Relaxed point defects in Ag6SiSO8 (I41/amd)

Each is one defect in a periodic cell, named by the atoms that it adds and removes. Nearby atoms may have rearranged, and its site needn't be the most stable one. Unless it was free, the lattice is the bulk crystal's, which may come from another functional.

One interstitial F atom (Ag24FO32S4Si4, charge +1), relaxed in HSE06:
65
Lattice="-6.9337 -6.9337 0 6.9337 -6.9337 0 3.4669 -3.4669 9.0276" pbc="T T T"
Ag -1.473 -3.473 0.007
F 1.049 -12.168 1.031
O -1.313 -8.708 1.288
O 1.352 -8.662 1.288
O 5.6 -8.618 1.277
O 1.331 -1.723 1.273
O 3.456 -6.38 1.439
O 3.542 -10.944 1.526
O -3.389 -6.417 1.525
O 3.459 -3.984 1.457
Ag -0.038 -5.208 1.906
Si 0.018 -8.659 2.245
Si -0.005 -1.725 2.236
S 3.339 -5.189 2.283
Ag -0.525 -12.102 2.399
Ag 3.467 -8.688 2.415
Ag -3.464 -8.644 2.415
S -3.343 -5.214 2.365
O 2.056 -5.191 2.992
O -2.052 -5.21 3.101
O 0.009 -7.306 3.167
O -0.019 -3.08 3.156
O 0.011 -9.935 3.271
O 6.923 -7.379 3.261
O 4.392 -5.198 3.319
O 2.524 -12.149 3.358
Ag 1.734 -14.159 4.476
Ag 1.774 -10.13 4.497
Ag 5.209 -10.144 4.494
Ag -1.713 -10.049 4.536
Ag 5.188 -7.296 4.538
Ag -1.684 -7.199 4.484
Ag 1.736 -7.217 4.486
Ag 1.674 -3.169 4.464
O 3.476 -14.259 5.718
O -3.524 -10.007 5.708
O 3.496 -10.021 5.832
O 3.458 -7.345 5.823
O 1.204 -12.169 5.931
O -1.193 -12.126 5.899
O 5.75 -12.149 5.938
O 1.215 -5.187 5.926
Ag 0.079 -8.669 6.535
Ag 6.95 -8.677 6.551
Si -3.432 -8.671 6.66
S -0.005 -12.196 6.76
S 6.952 -12.088 6.776
Si 3.456 -8.681 6.775
Ag 3.468 -12.143 6.922
Ag 3.472 -5.204 6.897
O -2.012 -8.705 7.463
O -0.036 -13.434 7.552
O 6.943 -10.848 7.567
O 2.225 -15.586 7.684
O 0.01 -11.042 7.671
O 2.098 -8.683 7.697
O 4.774 -8.662 7.75
O 0.04 -6.309 7.685
Ag -1.969 -10.491 8.837
Ag 4.985 -13.797 8.862
Ag 2.072 -13.867 8.988
Ag 1.996 -10.42 9.022
Ag 4.902 -10.407 9.019
Ag 9.002 -10.369 8.998
Ag 4.89 -6.926 9.024

One interstitial F atom (Ag24FO32S4Si4, atomic moments summing to 1 μB), loosely relaxed in HSE06:
65
Lattice="-6.9337 -6.9337 0 6.9337 -6.9337 0 3.4669 -3.4669 9.0276" pbc="T T T"
Ag -1.449 -6.93 0.02
Ag 1.454 -6.927 0.028
Ag -1.461 -3.494 0.076
Ag 1.449 -3.481 0.073
F -0.009 -13.288 0.844
O -1.306 -8.681 1.325
O 1.378 -8.679 1.326
O 3.353 -11.005 1.417
O 3.572 -4.04 1.427
O 5.579 -8.849 1.512
O -3.471 -6.464 1.477
O 3.477 -6.432 1.488
O 1.375 -1.891 1.491
Ag 0.009 -5.152 2.012
Ag 0.002 -11.802 2.332
Si 0.037 -8.609 2.254
S -3.462 -5.243 2.29
S 3.47 -5.213 2.302
Si 0.015 -1.818 2.374
Ag -3.427 -8.719 2.451
Ag 3.46 -8.718 2.471
O -2.197 -5.163 3.037
O 0.042 -7.233 3.135
O 2.21 -5.141 3.065
O 2.362 -12.204 3.25
O 0.034 -9.858 3.322
O 4.584 -5.226 3.252
O 6.946 -7.439 3.371
O 0.02 -3.136 3.391
Ag -1.678 -7.215 4.43
Ag 1.75 -14.264 4.465
Ag 5.153 -7.267 4.524
Ag 1.76 -7.192 4.486
Ag -1.753 -10.085 4.558
Ag 1.778 -10.097 4.576
Ag 5.132 -10.144 4.554
Ag 1.735 -3.174 4.569
O 3.475 -14.312 5.613
O -1.136 -12.126 5.818
O -3.524 -10.048 5.835
O 1.125 -5.195 5.827
O 1.26 -12.259 5.88
O 5.658 -12.209 5.91
O 3.458 -10.02 5.919
O 3.452 -7.323 5.865
Ag -0.001 -8.596 6.554
Ag 6.902 -8.601 6.574
Si 3.447 -15.564 6.702
S 0.038 -12.165 6.691
S -0.049 -5.202 6.708
Si 3.447 -8.654 6.825
Ag 3.454 -12.202 6.994
Ag 3.474 -5.232 6.951
O 0.105 -10.917 7.477
O 6.853 -10.881 7.483
O -2.104 -8.578 7.536
O 2.083 -15.465 7.561
O -0.059 -13.303 7.602
O 0.029 -6.337 7.624
O 2.09 -8.639 7.739
O 4.786 -8.639 7.764
Ag -1.733 -10.665 8.8
Ag 8.66 -10.691 8.829
Ag 2.044 -13.859 8.991
Ag 4.899 -13.887 8.986

One interstitial F atom (Ag24FO32S4Si4, charge -1), loosely relaxed in HSE06:
65
Lattice="-6.9337 -6.9337 0 6.9337 -6.9337 0 3.4669 -3.4669 9.0276" pbc="T T T"
Ag -1.434 -6.989 0.001
Ag 1.497 -6.955 0.009
Ag 1.489 -3.457 0.025
F 0.13 -12.161 0.927
O -1.265 -8.686 1.335
O 5.617 -8.719 1.317
O 1.42 -8.648 1.345
O 3.44 -10.979 1.407
O 3.643 -6.401 1.44
O 1.37 -1.789 1.391
O -3.491 -6.442 1.475
O 3.661 -4.009 1.503
Ag -0.049 -5.22 1.86
Si 0.073 -8.607 2.265
S -3.42 -5.218 2.283
S 3.45 -5.226 2.294
Si 0 -1.841 2.278
Ag 3.512 -8.689 2.414
Ag -3.412 -8.688 2.454
O 2.087 -5.226 2.83
O -2.141 -5.198 3.01
Ag -0.11 -12.152 3.15
O 0.054 -7.231 3.148
O -0.025 -3.211 3.169
O 2.436 -12.128 3.267
O 0.089 -9.848 3.332
O 6.898 -7.527 3.335
O 4.363 -5.26 3.435
Ag 1.714 -3.263 4.44
Ag 1.772 -14.245 4.49
Ag 5.214 -10.204 4.53
Ag -1.707 -10.051 4.502
Ag -1.652 -7.195 4.463
Ag 1.76 -7.168 4.5
Ag 1.823 -10.06 4.57
Ag 5.165 -7.348 4.58
O 3.536 -14.281 5.713
O -3.49 -10.045 5.697
O 1.209 -12.193 5.926
O 3.516 -10.051 5.899
O 3.453 -7.35 5.878
O 1.215 -5.226 5.948
O 5.75 -12.183 5.958
O -1.183 -12.118 5.953
Ag 6.968 -8.708 6.536
Ag 0.023 -8.685 6.573
Si -3.433 -8.701 6.65
S 0.023 -12.183 6.791
Si 3.475 -8.694 6.815
S 0.019 -5.211 6.798
Ag 3.48 -12.227 6.97
Ag 3.5 -5.167 6.962
O 2.134 -15.601 7.533
O -2.052 -8.745 7.506
O -0.016 -13.41 7.593
O 6.936 -10.92 7.603
O 0.079 -11.015 7.671
O 2.11 -8.705 7.718
O 0.038 -6.382 7.675
O 4.811 -8.664 7.754
Ag 2.081 -13.886 8.974
Ag 4.939 -13.894 8.966
Ag -1.985 -10.477 8.975
Ag 9.024 -10.416 8.967
Ag 2.023 -6.948 9.013
